Relaxed structures: R3c BiFeO3(11-20) on Pnma Sb2Se3(100)

2 cells of BiFeO3(11-20) on 2 of Sb2Se3(100), with [2-201] along [010]; the film is strained by +4.2% and +1.3% in the plane and −0.8% along its normal. The learned potential PET-MAD placed the film on the substrate, for up to three pairs of terminations. DFT then relaxed up to 6 Å on each side of the interface, with the rest of the substrate held and the rest of the film rigid, and the same atoms of each slab alone.

The interface (28 Bi, 28 Fe, 84 O, 32 Sb and 48 Se atoms), relaxed in r2SCAN+rVV10:
220
Lattice="7.983 0 0 0 11.6356 0 0 0 57.6" pbc="T T F"
Se 0.994 2.22 7.092
Se 4.985 2.22 7.092
Se 2.988 5.281 7.91
Se 6.979 5.281 7.91
Sb 2.986 0.526 7.964
Sb 6.977 0.526 7.964
Se 0.997 10.084 9.088
Se 4.989 10.084 9.088
Sb 0.992 4.043 9.154
Sb 4.984 4.043 9.154
Sb 2.988 7.879 10.071
Sb 6.979 7.879 10.071
Se 2.992 1.492 10.342
Se 6.983 1.492 10.342
Se 0.994 6.416 11.174
Se 4.985 6.416 11.174
Sb 0.993 11.212 11.417
Sb 4.984 11.212 11.417
Se 2.994 9.385 12.242
Se 6.985 9.385 12.242
Se 0.998 3.567 13.196
Se 4.989 3.567 13.196
Sb 2.994 5.378 13.976
Sb 6.985 5.378 13.976
Se 2.994 0.633 14.188
Se 6.985 0.633 14.188
Se 0.998 7.304 15.077
Se 4.989 7.304 15.077
Sb 0.998 1.996 15.358
Sb 4.989 1.996 15.358
Sb 2.994 9.64 16.077
Sb 6.985 9.64 16.077
Se 2.994 4.331 16.357
Se 6.985 4.331 16.357
Se 0.998 11.002 17.247
Se 4.989 11.002 17.247
Sb 0.998 6.258 17.459
Sb 4.989 6.258 17.459
Se 2.994 8.068 18.238
Se 6.985 8.068 18.238
Se 0.998 2.251 19.193
Se 4.989 2.251 19.193
Sb 2.994 0.44 19.972
Sb 6.985 0.44 19.972
Se 2.994 5.184 20.184
Se 6.985 5.184 20.184
Se 0.998 10.149 21.074
Se 4.989 10.149 21.074
Sb 0.998 3.822 21.354
Sb 4.989 3.822 21.354
Sb 2.994 7.814 22.073
Sb 6.985 7.814 22.073
Se 2.994 1.487 22.354
Se 6.985 1.487 22.354
Se 0.998 6.451 23.243
Se 4.989 6.451 23.243
Sb 0.998 11.196 23.456
Sb 4.989 11.196 23.456
Se 2.994 9.385 24.235
Se 6.985 9.385 24.235
Se 5 3.629 25.179
Se 0.971 3.661 25.184
Sb 6.963 5.607 26.042
Sb 2.932 5.599 26.116
Se 6.984 0.645 26.202
Se 3.014 0.684 26.192
Se 0.975 7.3 27.101
Sb 4.936 2.243 27.326
Se 4.955 7.263 27.256
Sb 0.966 2.319 27.382
Sb 3.088 10.133 27.802
Sb 6.998 10.128 27.849
Se 2.987 4.197 28.344
Se 7 4.296 28.328
Se 1.084 11.046 29.228
Se 5.024 11.084 29.364
Sb 0.734 6.119 29.682
Sb 4.912 6.394 29.808
Se 6.98 8.06 30.375
Se 2.959 7.956 30.569
O 7.679 5.231 31.342
O 7.5 0.091 31.377
O 2.843 11.037 31.7
O 2.885 4.766 31.775
O 5.095 6.268 32.33
Bi 0.826 10.358 32.278
O 4.96 0.675 32.518
Bi 4.628 10.04 32.532
Bi 0.983 4.15 32.727
Bi 4.717 4.062 32.751
Fe 6.96 6.459 32.789
Fe 3.091 6.606 32.807
Fe 6.773 0.733 32.942
Fe 3.084 0.791 33.06
O 1.198 6.258 33.253
O 1.188 0.6 33.383
O 6.782 10.654 33.825
O 6.853 4.82 33.873
O 3.547 8.111 33.931
O 3.461 2.435 33.965
O 6.988 7.718 34.249
O 3.637 5.166 34.266
O 3.56 10.94 34.272
O 6.968 1.978 34.383
O 1.121 3.525 35.189
O 1.111 9.292 35.159
Fe 7.047 9.633 35.394
Fe 3.029 3.788 35.516
Fe 7.03 3.82 35.48
Bi 0.812 7.11 35.499
Bi 4.906 7.132 35.5
Fe 3.006 9.558 35.487
Bi 0.807 1.263 35.556
Bi 4.907 1.3 35.614
O 5.122 3.464 35.875
O 5.147 9.287 35.858
O 3.01 1.987 36.615
O 3.004 7.799 36.601
O 7.439 5.225 36.741
O 7.445 11.054 36.697
O 7.367 2.331 37.002
O 7.397 8.119 36.953
O 2.999 4.904 37.075
O 2.999 10.722 37.075
O 5.103 0.577 37.889
O 5.103 6.395 37.889
Fe 3.003 0.895 38.214
Fe 6.994 0.894 38.229
Bi 0.795 4.18 38.211
Bi 4.787 4.179 38.231
Fe 3.003 6.713 38.214
Fe 6.994 6.712 38.229
Bi 0.795 9.998 38.211
Bi 4.787 9.997 38.231
O 1.113 0.575 38.553
O 1.113 6.393 38.553
O 6.989 4.903 39.366
O 6.989 10.72 39.366
O 3.428 2.272 39.492
O 3.428 8.089 39.492
O 3.426 5.177 39.705
O 3.426 10.995 39.705
O 6.99 1.996 39.831
O 6.99 7.813 39.831
O 1.111 3.486 40.645
O 1.111 9.304 40.645
Bi 0.796 1.27 40.987
Bi 4.787 1.271 40.967
Fe 3.002 3.803 40.985
Fe 6.995 3.804 40.97
Bi 0.796 7.088 40.987
Bi 4.787 7.089 40.967
Fe 3.002 9.621 40.985
Fe 6.995 9.622 40.97
O 5.104 3.484 41.309
O 5.104 9.302 41.309
O 2.998 1.994 42.122
O 2.998 7.811 42.122
O 7.419 5.18 42.248
O 7.419 10.998 42.248
O 7.418 2.268 42.461
O 7.418 8.086 42.461
O 2.999 4.904 42.587
O 2.999 10.722 42.587
O 5.103 0.577 43.401
O 5.103 6.395 43.401
Fe 3.003 0.895 43.726
Fe 6.994 0.894 43.741
Bi 0.795 4.18 43.723
Bi 4.787 4.179 43.743
Fe 3.003 6.713 43.726
Fe 6.994 6.712 43.741
Bi 0.795 9.998 43.723
Bi 4.787 9.997 43.743
O 1.113 0.575 44.065
O 1.113 6.393 44.065
O 6.989 4.903 44.878
O 6.989 10.72 44.878
O 3.428 2.272 45.003
O 3.428 8.089 45.003
O 3.438 5.218 45.203
O 3.438 11.036 45.203
O 7.041 2.007 45.321
O 7.041 7.825 45.321
O 1.21 3.473 46.071
O 1.21 9.291 46.071
Bi 0.983 1.336 46.354
Bi 4.862 1.273 46.398
Bi 4.862 7.091 46.398
Bi 0.983 7.154 46.354
Fe 3.091 3.834 46.515
Fe 6.996 3.752 46.454
Fe 6.996 9.569 46.454
Fe 3.091 9.651 46.515
O 5.104 3.477 46.742
O 5.104 9.295 46.742
O 7.643 5.092 47.646
O 7.643 10.909 47.646
O 3.027 1.95 47.651
O 3.027 7.768 47.651
O 7.526 2.373 47.959
O 7.526 8.191 47.959
O 2.834 4.828 48.102
O 2.834 10.646 48.102
O 5.305 0.565 48.569
O 5.305 6.383 48.569
Fe 7.144 0.757 48.885
Fe 7.144 6.575 48.885
Fe 2.819 0.732 49.03
Fe 2.819 6.55 49.03
Bi 0.734 4.216 49.294
Bi 0.734 10.033 49.294
O 1.011 0.607 49.46
O 1.011 6.425 49.46
Bi 4.881 4.543 49.602
Bi 4.881 10.361 49.602
O 6.905 5.135 50.217
O 6.905 10.952 50.217
O 3.604 0.073 50.54
O 3.604 5.891 50.54

The strained slab of R3c BiFeO3(11-20) alone (28 Bi, 28 Fe and 84 O atoms), relaxed in r2SCAN+rVV10:
140
Lattice="7.983 0 0 0 11.6356 0 0 0 33.6" pbc="T T F"
O 7.646 0.024 7.193
O 7.646 5.84 7.193
O 2.903 5.116 7.545
O 2.903 10.934 7.544
O 5.017 0.704 8.248
Bi 0.923 4.552 8.208
O 5.017 6.522 8.248
Bi 0.922 10.371 8.208
Bi 4.708 4.257 8.492
Bi 4.708 10.075 8.492
Fe 6.833 0.782 8.677
Fe 6.834 6.599 8.677
Fe 3.176 0.862 8.834
Fe 3.176 6.679 8.834
O 1.297 0.612 9.211
O 1.298 6.429 9.212
O 3.546 2.512 9.73
O 6.772 4.943 9.694
O 3.546 8.33 9.73
O 6.772 10.762 9.694
O 7 2.046 10.12
O 3.667 5.237 10.127
O 7.001 7.863 10.12
O 3.667 11.055 10.127
O 1.128 3.541 11.036
O 1.129 9.358 11.037
Fe 7.065 3.881 11.233
Fe 7.065 9.699 11.233
Fe 3.029 3.803 11.303
Fe 3.029 9.621 11.303
Bi 0.824 1.341 11.353
Bi 4.99 1.379 11.439
Bi 0.825 7.159 11.354
Bi 4.99 7.197 11.44
O 5.15 3.536 11.708
O 5.15 9.354 11.708
O 3.036 1.998 12.411
O 3.036 7.816 12.411
O 7.452 5.253 12.553
O 7.452 11.071 12.553
O 7.33 2.33 12.799
O 7.329 8.148 12.799
O 3.009 4.91 12.892
O 3.009 10.728 12.892
O 5.113 0.583 13.705
O 5.113 6.401 13.705
Fe 3.014 0.901 14.03
Fe 7.004 0.9 14.045
Bi 0.806 4.186 14.027
Bi 4.798 4.185 14.047
Fe 3.014 6.719 14.03
Fe 7.004 6.718 14.045
Bi 0.806 10.004 14.027
Bi 4.798 10.002 14.047
O 1.123 0.581 14.369
O 1.123 6.399 14.369
O 6.999 4.908 15.182
O 6.999 10.726 15.182
O 3.438 2.277 15.308
O 3.438 8.095 15.308
O 3.437 5.183 15.521
O 3.437 11.001 15.521
O 7.001 2.001 15.647
O 7.001 7.819 15.647
O 1.122 3.492 16.461
O 1.122 9.31 16.461
Bi 0.806 1.276 16.803
Bi 4.797 1.277 16.783
Fe 3.013 3.809 16.801
Fe 7.005 3.81 16.786
Bi 0.806 7.094 16.803
Bi 4.797 7.095 16.783
Fe 3.013 9.627 16.801
Fe 7.005 9.627 16.786
O 5.115 3.49 17.125
O 5.115 9.308 17.125
O 3.008 1.999 17.938
O 3.008 7.817 17.938
O 7.43 5.186 18.064
O 7.43 11.004 18.064
O 7.428 2.274 18.277
O 7.428 8.092 18.277
O 3.009 4.91 18.403
O 3.009 10.728 18.403
O 5.113 0.583 19.217
O 5.113 6.401 19.217
Fe 3.014 0.901 19.542
Bi 0.806 4.186 19.539
Fe 3.014 6.719 19.542
Bi 0.806 10.004 19.539
Fe 7.004 0.9 19.557
Bi 4.798 4.185 19.559
Fe 7.004 6.718 19.557
Bi 4.798 10.002 19.559
O 1.123 0.581 19.881
O 1.123 6.399 19.881
O 6.999 4.908 20.694
O 6.999 10.726 20.694
O 3.438 2.277 20.82
O 3.438 8.095 20.82
O 3.449 5.223 21.019
O 3.449 11.041 21.019
O 7.052 2.013 21.137
O 7.052 7.83 21.137
O 1.221 3.479 21.887
O 1.221 9.297 21.887
Bi 0.993 1.341 22.17
Bi 4.873 1.279 22.214
Bi 4.873 7.097 22.214
Bi 0.993 7.159 22.17
Fe 3.102 3.839 22.331
Fe 7.006 3.757 22.27
Fe 7.006 9.575 22.27
Fe 3.102 9.657 22.331
O 5.114 3.483 22.558
O 5.114 9.301 22.558
O 3.037 1.956 23.468
O 7.653 5.097 23.462
O 3.037 7.774 23.468
O 7.653 10.915 23.462
O 7.537 2.379 23.775
O 7.537 8.197 23.775
O 2.844 4.834 23.918
O 2.844 10.652 23.918
O 5.316 0.571 24.385
O 5.316 6.389 24.385
Fe 7.154 0.763 24.701
Fe 7.154 6.581 24.701
Fe 2.829 0.738 24.847
Fe 2.829 6.555 24.847
Bi 0.744 4.221 25.11
Bi 0.744 10.039 25.11
O 1.021 0.613 25.276
O 1.021 6.431 25.276
Bi 4.891 4.548 25.418
Bi 4.891 10.366 25.418
O 6.916 5.14 26.034
O 6.916 10.958 26.034
O 3.615 0.079 26.357
O 3.615 5.897 26.357

The interface (28 Bi, 28 Fe, 84 O, 32 Sb and 48 Se atoms), relaxed in r2SCAN+rVV10:
220
Lattice="7.983 0 0 0 11.6356 0 0 0 57.6" pbc="T T F"
Se 0.994 2.22 7.06
Se 4.985 2.22 7.06
Sb 2.986 0.526 7.933
Sb 6.977 0.526 7.933
Se 2.988 5.281 7.878
Se 6.979 5.281 7.878
Sb 0.992 4.043 9.122
Sb 4.984 4.043 9.122
Se 0.997 10.084 9.057
Se 4.989 10.084 9.057
Sb 2.988 7.879 10.039
Sb 6.979 7.879 10.039
Se 2.992 1.492 10.311
Se 6.983 1.492 10.311
Se 0.994 6.416 11.142
Se 4.985 6.416 11.142
Sb 0.993 11.212 11.385
Sb 4.984 11.212 11.385
Se 2.994 9.385 12.21
Se 6.985 9.385 12.21
Se 0.998 3.567 13.165
Se 4.989 3.567 13.165
Sb 2.994 5.378 13.944
Sb 6.985 5.378 13.944
Se 2.994 0.633 14.156
Se 6.985 0.633 14.156
Se 0.998 7.304 15.046
Se 4.989 7.304 15.046
Sb 0.998 1.996 15.326
Sb 4.989 1.996 15.326
Sb 2.994 9.64 16.045
Sb 6.985 9.64 16.045
Se 2.994 4.331 16.326
Se 6.985 4.331 16.326
Se 0.998 11.002 17.215
Se 4.989 11.002 17.215
Sb 0.998 6.258 17.427
Sb 4.989 6.258 17.427
Se 2.994 8.068 18.207
Se 6.985 8.068 18.207
Se 0.998 2.251 19.161
Se 4.989 2.251 19.161
Sb 2.994 0.44 19.94
Sb 6.985 0.44 19.94
Se 2.994 5.184 20.153
Se 6.985 5.184 20.153
Se 0.998 10.149 21.042
Se 4.989 10.149 21.042
Sb 0.998 3.822 21.323
Sb 4.989 3.822 21.323
Sb 2.994 7.814 22.042
Sb 6.985 7.814 22.042
Se 2.994 1.487 22.322
Se 6.985 1.487 22.322
Se 0.998 6.451 23.212
Se 4.989 6.451 23.212
Sb 0.998 11.196 23.424
Sb 4.989 11.196 23.424
Se 2.994 9.385 24.203
Se 6.985 9.385 24.203
Se 1.017 3.66 25.053
Se 5.133 3.746 25.264
Sb 7.066 5.65 26.008
Se 6.956 0.602 26.124
Sb 3.281 5.731 26.088
Se 3.102 0.623 26.203
Sb 1.174 2.275 27.177
Sb 5.02 2.031 27.28
Se 5.078 7.223 27.253
Se 1.121 7.34 27.325
Sb 6.935 10.237 27.939
Se 3.003 4.202 28.282
Se 7.183 4.335 28.311
Sb 2.957 9.868 28.499
Sb 1.097 5.837 29.406
Se 0.842 11.244 29.419
Se 5.026 11.25 29.444
Sb 5.36 5.596 30.378
Se 6.845 7.813 30.586
Se 2.898 8.564 30.805
O 6.661 4.458 31.34
O 2.089 3.724 31.616
O 6.606 0.74 31.783
O 2.605 0.389 31.866
O 4.265 5.926 32.101
Bi 1.104 1.979 32.342
O 0.614 9.867 32.632
Fe 6.902 10.787 32.631
Bi 4.661 1.159 32.72
Fe 2.45 10.366 32.724
Fe 3.198 4.474 32.864
Bi 0.522 7.656 32.871
Bi 4.718 7.918 33.002
O 4.968 10.544 33.028
Fe 6.546 4.18 33.145
O 4.79 3.667 33.459
O 2.752 8.352 33.932
O 2.359 2.413 34.011
O 7.31 5.663 34.041
O 7.38 0.018 34.223
O 7.362 2.868 34.216
O 6.999 8.428 34.211
O 2.664 5.339 34.469
O 2.614 11.155 34.515
O 4.902 1.034 35.027
O 4.831 6.828 35.159
Fe 6.891 1.462 35.441
Fe 2.682 1.322 35.506
Fe 2.782 7.194 35.531
Bi 0.67 4.641 35.551
Fe 6.75 7.09 35.596
Bi 0.536 10.429 35.583
Bi 4.599 10.513 35.569
Bi 4.532 4.574 35.739
O 0.872 6.877 35.893
O 0.853 0.971 36.092
O 6.689 5.33 36.689
O 6.619 11.096 36.695
O 3.236 2.749 36.772
O 3.211 8.552 36.83
O 3.171 5.678 37.081
O 3.301 11.504 37.064
O 6.742 2.422 37.161
O 6.742 8.239 37.161
O 0.863 3.912 37.975
O 0.863 9.73 37.975
Bi 0.548 1.696 38.317
Bi 4.538 1.697 38.297
Fe 2.754 4.229 38.315
Fe 6.747 4.23 38.3
Bi 0.548 7.514 38.317
Bi 4.538 7.515 38.297
Fe 2.754 10.047 38.315
Fe 6.747 10.048 38.3
O 4.856 3.911 38.639
O 4.856 9.728 38.639
O 2.749 2.42 39.452
O 2.749 8.238 39.452
O 7.171 5.607 39.578
O 7.171 11.425 39.578
O 7.17 2.695 39.791
O 7.17 8.513 39.791
O 2.751 5.331 39.917
O 2.751 11.148 39.917
O 4.854 1.004 40.731
O 4.854 6.821 40.731
Fe 2.755 1.321 41.056
Fe 6.745 1.321 41.071
Bi 0.547 4.606 41.053
Bi 4.539 4.605 41.073
Fe 2.755 7.139 41.056
Fe 6.745 7.138 41.071
Bi 0.547 10.424 41.053
Bi 4.539 10.423 41.073
O 0.865 1.002 41.395
O 0.865 6.82 41.395
O 6.741 5.329 42.208
O 6.741 11.147 42.208
O 3.179 2.698 42.333
O 3.179 8.516 42.333
O 3.178 5.604 42.547
O 3.178 11.421 42.547
O 6.742 2.422 42.673
O 6.742 8.239 42.673
O 0.863 3.912 43.487
O 0.863 9.73 43.487
Bi 0.548 1.696 43.828
Bi 4.538 1.697 43.809
Fe 2.754 4.229 43.827
Fe 6.747 4.23 43.812
Bi 0.548 7.514 43.828
Bi 4.538 7.515 43.809
Fe 2.754 10.047 43.827
Fe 6.747 10.048 43.812
O 4.856 3.911 44.15
O 4.856 9.728 44.15
O 2.749 2.42 44.964
O 2.749 8.238 44.964
O 7.171 5.607 45.089
O 7.171 11.425 45.089
O 7.175 2.715 45.317
O 7.175 8.533 45.317
O 2.673 5.185 45.479
O 2.673 11.003 45.479
O 4.827 1.142 46.037
O 4.827 6.96 46.037
Fe 6.678 1.24 46.321
Fe 6.678 7.058 46.321
Bi 4.527 4.623 46.519
Bi 4.527 10.441 46.519
Fe 2.84 1.507 46.627
Fe 2.84 7.325 46.627
Bi 0.661 4.743 46.749
Bi 0.661 10.561 46.749
O 0.973 1.075 46.849
O 0.973 6.893 46.849
O 6.745 0.076 47.807
O 3.237 2.988 47.757
O 6.745 5.894 47.807
O 3.237 8.806 47.757
O 3.511 0.2 47.916
O 3.511 6.017 47.916
O 6.233 3.187 48.609
O 6.233 9.005 48.609
O 1.021 4.972 49.041
O 1.021 10.79 49.041
Bi 0.268 1.241 49.424
Fe 6.111 4.825 49.405
Bi 0.268 7.059 49.424
Fe 6.111 10.643 49.405
Bi 4.333 2.263 49.46
Fe 2.762 5.349 49.506
Bi 4.333 8.081 49.46
Fe 2.762 11.167 49.506
O 4.247 4.391 50.049
O 4.247 10.209 50.049
O 2.365 1.156 50.314
O 2.365 6.974 50.314
O 6.762 0.205 50.56
O 6.762 6.023 50.56

The strained slab of R3c BiFeO3(11-20) alone (28 Bi, 28 Fe and 84 O atoms), relaxed in r2SCAN+rVV10:
140
Lattice="7.983 0 0 0 11.6356 0 0 0 32" pbc="T T F"
O 2.833 0.266 6.477
O 2.833 6.083 6.474
O 6.349 1.148 6.735
O 6.349 6.965 6.737
O 0.323 4.34 6.946
O 0.325 10.157 6.947
Fe 6.76 5.298 7.448
Fe 6.761 11.116 7.447
Bi 4.281 1.274 7.648
Bi 0.406 2.236 7.559
Fe 2.148 4.821 7.589
Bi 4.28 7.09 7.647
Bi 0.407 8.054 7.56
Fe 2.15 10.638 7.59
O 5.002 4.974 8.017
O 5.003 10.792 8.015
O 2.317 3.097 8.344
O 2.317 8.916 8.348
O 7.527 0.141 9.051
O 7.525 5.959 9.051
O 2.645 5.804 9.205
O 2.648 11.621 9.205
O 7.275 2.942 9.268
O 7.274 8.76 9.268
O 4.922 1.038 10.151
O 4.92 6.856 10.151
Bi 4.632 4.697 10.253
Bi 4.634 10.515 10.252
Fe 6.845 1.419 10.422
Fe 6.843 7.238 10.422
Bi 0.521 4.564 10.478
Bi 0.522 10.381 10.478
Fe 2.709 1.209 10.699
Fe 2.708 7.028 10.698
O 0.843 1.085 11.015
O 0.842 6.904 11.014
O 6.649 5.135 11.493
O 6.651 10.953 11.493
O 3.216 2.688 11.751
O 3.215 8.506 11.751
O 3.189 5.588 11.941
O 3.19 11.405 11.941
O 6.746 2.359 12.091
O 6.746 8.177 12.091
O 0.867 3.849 12.905
O 0.867 9.667 12.905
Bi 0.551 1.633 13.246
Bi 4.542 1.634 13.227
Fe 2.758 4.167 13.244
Fe 6.75 4.167 13.229
Bi 0.551 7.451 13.246
Bi 4.542 7.452 13.227
Fe 2.758 9.984 13.244
Fe 6.75 9.985 13.229
O 4.86 3.848 13.568
O 4.86 9.665 13.568
O 2.753 2.357 14.381
O 2.753 8.175 14.381
O 7.175 5.544 14.507
O 7.175 11.362 14.507
O 7.173 2.632 14.72
O 7.173 8.45 14.72
O 2.754 5.268 14.846
O 2.754 11.085 14.846
O 4.858 0.941 15.66
O 4.858 6.758 15.66
Fe 2.759 1.258 15.985
Fe 6.749 1.258 16
Bi 0.551 4.543 15.982
Bi 4.543 4.542 16.002
Fe 2.759 7.076 15.985
Fe 6.749 7.075 16
Bi 0.551 10.361 15.982
Bi 4.543 10.36 16.002
O 0.868 0.939 16.324
O 0.868 6.757 16.324
O 6.744 5.266 17.137
O 6.744 11.084 17.137
O 3.183 2.635 17.263
O 3.183 8.453 17.263
O 3.182 5.541 17.476
O 3.182 11.359 17.476
O 6.746 2.359 17.602
O 6.746 8.177 17.602
O 0.867 3.849 18.416
O 0.867 9.667 18.416
Bi 4.542 1.634 18.738
Fe 6.75 4.167 18.741
Bi 4.542 7.452 18.738
Fe 6.75 9.985 18.741
Bi 0.551 1.633 18.758
Fe 2.758 4.167 18.756
Bi 0.551 7.451 18.758
Fe 2.758 9.984 18.756
O 4.86 3.848 19.08
O 4.86 9.665 19.08
O 2.753 2.357 19.893
O 2.753 8.175 19.893
O 7.175 5.544 20.018
O 7.175 11.362 20.018
O 7.179 2.652 20.246
O 7.179 8.47 20.246
O 2.677 5.122 20.408
O 2.677 10.94 20.408
O 4.831 1.079 20.966
O 4.831 6.897 20.966
Fe 6.681 1.177 21.251
Fe 6.681 6.995 21.251
Bi 4.53 4.56 21.448
Bi 4.53 10.378 21.448
Fe 2.844 1.444 21.557
Fe 2.844 7.262 21.557
Bi 0.664 4.68 21.678
Bi 0.664 10.498 21.678
O 0.977 1.012 21.778
O 0.977 6.83 21.778
O 6.749 0.013 22.736
O 3.24 2.925 22.686
O 6.749 5.831 22.736
O 3.24 8.743 22.686
O 3.515 0.137 22.845
O 3.515 5.954 22.845
O 6.236 3.124 23.538
O 6.236 8.942 23.538
O 1.025 4.909 23.971
O 1.025 10.727 23.971
Fe 6.114 4.762 24.335
Fe 6.114 10.58 24.335
Bi 0.272 1.178 24.353
Bi 4.336 2.2 24.389
Fe 2.766 5.286 24.435
Bi 0.272 6.996 24.353
Bi 4.336 8.018 24.389
Fe 2.766 11.104 24.435
O 4.251 4.328 24.979
O 4.251 10.146 24.979
O 2.369 1.093 25.244
O 2.369 6.911 25.244
O 6.766 0.143 25.489
O 6.766 5.96 25.489

The interface (28 Bi, 28 Fe, 84 O, 32 Sb and 48 Se atoms), relaxed in r2SCAN+rVV10:
220
Lattice="7.983 0 0 0 11.6356 0 0 0 57.6" pbc="T T F"
Se 0.994 2.22 6.937
Se 4.985 2.22 6.937
Sb 2.986 0.526 7.809
Sb 6.977 0.526 7.809
Se 2.988 5.281 7.754
Se 6.979 5.281 7.754
Se 0.997 10.084 8.933
Se 4.989 10.084 8.933
Sb 0.992 4.043 8.999
Sb 4.984 4.043 8.999
Sb 2.988 7.879 9.916
Sb 6.979 7.879 9.916
Se 2.992 1.492 10.187
Se 6.983 1.492 10.187
Se 0.994 6.416 11.018
Se 4.985 6.416 11.018
Sb 0.993 11.212 11.261
Sb 4.984 11.212 11.261
Se 2.994 9.385 12.086
Se 6.985 9.385 12.086
Se 0.998 3.567 13.041
Se 4.989 3.567 13.041
Sb 2.994 5.378 13.82
Sb 6.985 5.378 13.82
Se 2.994 0.633 14.032
Se 6.985 0.633 14.032
Se 0.998 7.304 14.922
Se 4.989 7.304 14.922
Sb 0.998 1.996 15.202
Sb 4.989 1.996 15.202
Sb 2.994 9.64 15.922
Sb 6.985 9.64 15.922
Se 2.994 4.331 16.202
Se 6.985 4.331 16.202
Se 0.998 11.002 17.092
Se 4.989 11.002 17.092
Sb 0.998 6.258 17.304
Sb 4.989 6.258 17.304
Se 2.994 8.068 18.083
Se 6.985 8.068 18.083
Se 0.998 2.251 19.038
Se 4.989 2.251 19.038
Sb 2.994 0.44 19.817
Sb 6.985 0.44 19.817
Se 2.994 5.184 20.029
Se 6.985 5.184 20.029
Se 0.998 10.149 20.918
Se 4.989 10.149 20.918
Sb 0.998 3.822 21.199
Sb 4.989 3.822 21.199
Sb 2.994 7.814 21.918
Sb 6.985 7.814 21.918
Se 2.994 1.487 22.199
Se 6.985 1.487 22.199
Se 0.998 6.451 23.088
Se 4.989 6.451 23.088
Sb 0.998 11.196 23.3
Sb 4.989 11.196 23.3
Se 2.994 9.385 24.079
Se 6.985 9.385 24.079
Se 5.147 3.585 25.019
Se 1.067 3.633 25.074
Sb 7.088 5.378 25.844
Se 3.078 0.713 26.043
Sb 3.016 5.595 25.981
Se 7.141 0.609 26.055
Se 5.062 7.435 26.949
Se 1.126 7.289 26.954
Sb 1.135 2.074 27.207
Sb 5.033 2.212 27.21
Sb 7.16 10.066 27.783
Sb 3.06 9.756 27.89
Se 3.156 4.208 28.215
Se 7.04 4.362 28.252
Se 5.106 11.007 29.07
Sb 5.175 6.375 29.307
Se 1.104 11.15 29.266
Sb 1.165 6.397 29.576
Se 3.091 8.221 30.084
Se 7.192 8.042 30.195
O 1.412 5.899 31.82
O 5.033 11.595 31.909
O 4.301 6.057 31.993
O 4.984 3.23 32.105
O 5.119 8.926 32.287
O 2.549 0.908 32.481
Bi 3.274 10.513 32.543
Bi 3.138 4.482 32.694
Fe 5.116 1.56 32.908
Bi 6.502 10.33 32.969
Fe 5.135 7.265 33.085
O 7.037 1.377 33.218
Bi 6.585 4.301 33.23
Fe 0.937 1.149 33.343
Fe 0.809 6.799 33.279
O 6.901 6.618 33.474
O 4.754 4.883 34.281
O 1.469 8.282 34.259
O 4.779 10.784 34.282
O 1.461 2.596 34.407
O 1.403 5.47 34.557
O 1.108 11.356 34.581
O 4.78 2.068 34.746
O 4.748 7.867 34.849
O 6.989 3.656 35.354
O 6.989 9.393 35.354
Fe 0.99 4.007 35.734
Fe 0.931 9.828 35.684
Bi 2.661 7.245 35.832
Bi 2.663 1.385 35.865
Bi 6.672 1.385 35.858
Fe 4.83 3.875 35.909
Fe 4.838 9.7 35.857
Bi 6.715 7.264 35.952
O 2.936 9.479 36.214
O 2.968 3.585 36.305
O 0.775 2.066 36.954
O 0.782 7.919 36.966
O 5.315 5.318 37.108
O 5.357 11.165 37.073
O 5.391 2.438 37.315
O 0.876 5.014 37.433
O 5.362 8.3 37.375
O 0.876 10.832 37.433
O 2.98 0.687 38.247
O 2.98 6.505 38.247
Fe 0.881 1.005 38.572
Fe 4.871 1.004 38.587
Bi 2.665 4.289 38.589
Bi 6.655 4.29 38.569
Fe 0.881 6.823 38.572
Fe 4.871 6.822 38.587
Bi 2.665 10.107 38.589
Bi 6.655 10.108 38.569
O 6.973 0.686 38.91
O 6.973 6.503 38.91
O 4.866 5.013 39.724
O 4.866 10.831 39.724
O 1.305 2.382 39.849
O 1.305 8.2 39.849
O 1.304 5.288 40.063
O 1.304 11.105 40.063
O 4.868 2.106 40.189
O 4.868 7.923 40.189
O 6.972 3.596 41.003
O 6.972 9.414 41.003
Bi 2.664 1.381 41.325
Bi 6.656 1.38 41.344
Fe 0.88 3.913 41.343
Fe 4.872 3.914 41.328
Bi 2.664 7.199 41.325
Bi 6.656 7.198 41.344
Fe 0.88 9.731 41.343
Fe 4.872 9.732 41.328
O 2.982 3.595 41.666
O 2.982 9.412 41.666
O 0.875 2.104 42.48
O 0.875 7.922 42.48
O 5.297 5.291 42.605
O 5.297 11.108 42.605
O 5.295 2.379 42.819
O 5.295 8.197 42.819
O 0.876 5.014 42.945
O 0.876 10.832 42.945
O 2.98 0.687 43.758
O 2.98 6.505 43.758
Fe 0.881 1.005 44.084
Fe 4.871 1.004 44.098
Bi 2.665 4.289 44.1
Bi 6.655 4.29 44.081
Fe 0.881 6.823 44.084
Fe 4.871 6.822 44.098
Bi 2.665 10.107 44.1
Bi 6.655 10.108 44.081
O 6.973 0.686 44.422
O 6.973 6.503 44.422
O 4.866 5.013 45.236
O 4.866 10.831 45.236
O 1.305 2.382 45.361
O 1.305 8.2 45.361
O 1.371 5.309 45.577
O 1.371 11.127 45.577
O 4.858 2.113 45.665
O 4.858 7.931 45.665
O 6.942 3.659 46.376
O 6.942 9.477 46.376
Bi 6.704 1.393 46.756
Bi 2.748 1.466 46.775
Fe 0.796 3.906 46.781
Bi 6.704 7.211 46.756
Bi 2.748 7.283 46.775
Fe 0.796 9.723 46.781
Fe 5.019 4.05 46.968
Fe 5.019 9.868 46.968
O 3.114 3.683 47.331
O 3.114 9.501 47.331
O 0.825 2.229 47.945
O 0.825 8.046 47.945
O 5.324 5.606 47.997
O 5.324 11.424 47.997
O 5.551 2.592 48.257
O 0.772 5.011 48.338
O 5.551 8.41 48.257
O 0.772 10.829 48.338
O 3.118 1.19 49.248
Fe 4.969 1.16 49.243
O 3.118 7.008 49.248
Fe 4.969 6.978 49.243
Bi 2.487 4.605 49.564
Bi 2.487 10.422 49.564
Fe 1.307 1.694 49.694
Fe 1.307 7.512 49.694
Bi 7.255 4.827 50.05
Bi 7.255 10.645 50.05
O 1.041 0.084 50.64
O 1.219 3.222 50.615
O 1.041 5.901 50.64
O 1.219 9.04 50.615
O 5.989 0.605 50.686
O 5.989 6.423 50.686
